Relaxed structures: Fm-3m YN(100) on R-3c Al2O3(01-12)

2 cells of YN(100) on 1 of Al2O3(01-12), with [010] along [2-1-10]; the film is strained by +4.7% and −2.8% in the plane and +0.0% along its normal. The learned potential PET-MAD placed the film on the substrate, for up to three pairs of terminations. DFT then relaxed up to 6 Å on each side of the interface, with the rest of the substrate held and the rest of the film rigid, and the same atoms of each slab alone.

The interface (20 Al, 20 N, 30 O and 20 Y atoms), relaxed in r2SCAN+rVV10:
90
Lattice="4.7491 0 0 0 5.1145 0 0 0 53.76" pbc="T T F"
O 3.141 1.017 7.084
O 3.983 3.575 7.086
Al 4.614 0.123 7.493
Al 2.51 2.68 7.493
O 0.93 1.597 7.999
O 1.445 4.154 7.999
Al 2.357 0.474 8.774
Al 0.019 3.032 8.775
O 3.11 2.291 9.223
O 4.014 4.849 9.224
O 1.638 0.562 10.5
O 0.736 3.118 10.501
Al 2.376 2.348 10.886
Al 4.748 4.905 10.887
O 3.829 1.233 11.594
O 3.295 3.791 11.594
Al 2.375 0.119 12.302
Al 0 2.676 12.302
O 1.647 1.909 12.657
O 0.727 4.466 12.657
O 3.102 0.206 14.003
O 4.022 2.763 14.003
Al 2.375 1.996 14.358
Al 0 4.553 14.358
O 0.92 0.881 15.066
O 1.454 3.438 15.066
Al 0 2.323 15.774
Al 2.375 4.881 15.774
O 3.102 1.556 16.129
O 4.022 4.114 16.129
O 0.727 2.411 17.474
O 1.647 4.968 17.474
Al 2.375 1.643 17.83
Al 0 4.201 17.83
O 3.83 0.528 18.525
O 3.294 3.085 18.525
Al 0.003 1.965 19.241
Al 2.372 4.522 19.241
O 1.645 1.206 19.624
O 0.73 3.763 19.623
O 4.055 2.036 20.913
O 3.068 4.593 20.913
Al 2.42 1.271 21.305
Al 4.703 3.828 21.305
O 0.894 0.112 22.174
O 1.48 2.669 22.173
Al 4.731 1.661 22.818
Al 2.392 4.219 22.818
O 3.153 0.791 22.968
O 3.97 3.348 22.968
Y 2.397 1.812 24.83
Y 4.726 4.369 24.83
N 0.138 1.603 24.855
N 2.236 4.16 24.855
N 2.402 1.68 27.221
Y 0.01 1.765 27.223
N 4.721 4.237 27.221
Y 2.364 4.322 27.223
N 0 1.725 29.655
Y 2.374 1.725 29.655
Y 0 4.283 29.655
N 2.374 4.283 29.655
Y 0 1.725 32.097
N 2.374 1.725 32.097
N 0 4.283 32.097
Y 2.374 4.283 32.097
N 0 1.725 34.54
Y 2.374 1.725 34.54
Y 0 4.283 34.54
N 2.374 4.283 34.54
Y 0 1.725 36.982
N 2.374 1.725 36.982
N 0 4.283 36.982
Y 2.374 4.283 36.982
N 0 1.725 39.425
Y 2.374 1.725 39.425
Y 0 4.283 39.425
N 2.374 4.283 39.425
Y 0 1.725 41.867
N 2.374 1.725 41.867
N 0 4.283 41.867
Y 2.374 4.283 41.867
Y 2.375 1.728 44.311
N 4.747 1.72 44.33
Y 0.001 4.285 44.311
N 2.373 4.277 44.33
N 2.373 1.721 46.648
N 4.748 4.279 46.648
Y 4.748 1.721 46.685
Y 2.374 4.278 46.685

The strained slab of Fm-3m YN(100) alone (20 N and 20 Y atoms), relaxed in r2SCAN+rVV10:
40
Lattice="4.7491 0 0 0 5.1145 0 0 0 35.84" pbc="T T F"
Y 2.374 1.655 7.006
Y 0 4.212 7.005
N 0 1.842 7.052
N 2.374 4.399 7.052
Y 0 1.704 9.382
N 2.375 1.72 9.364
N 0 4.278 9.364
Y 2.375 4.262 9.382
N 0 1.718 11.819
Y 2.375 1.718 11.819
Y 0 4.276 11.819
N 2.375 4.276 11.819
Y 0 1.718 14.261
N 2.375 1.718 14.261
N 0 4.276 14.261
Y 2.375 4.276 14.261
N 0 1.718 16.703
Y 2.375 1.718 16.703
Y 0 4.276 16.703
N 2.375 4.276 16.703
Y 0 1.718 19.146
N 2.375 1.718 19.146
N 0 4.276 19.146
Y 2.375 4.276 19.146
N 0 1.718 21.588
Y 2.375 1.718 21.588
Y 0 4.276 21.588
N 2.375 4.276 21.588
Y 0 1.718 24.031
N 2.375 1.718 24.031
N 0 4.276 24.031
Y 2.375 4.276 24.031
Y 2.376 1.721 26.475
N 4.748 1.713 26.493
Y 0.001 4.278 26.475
N 2.373 4.27 26.493
Y 0 1.714 28.848
N 2.374 1.714 28.812
N 0 4.272 28.812
Y 2.374 4.271 28.848
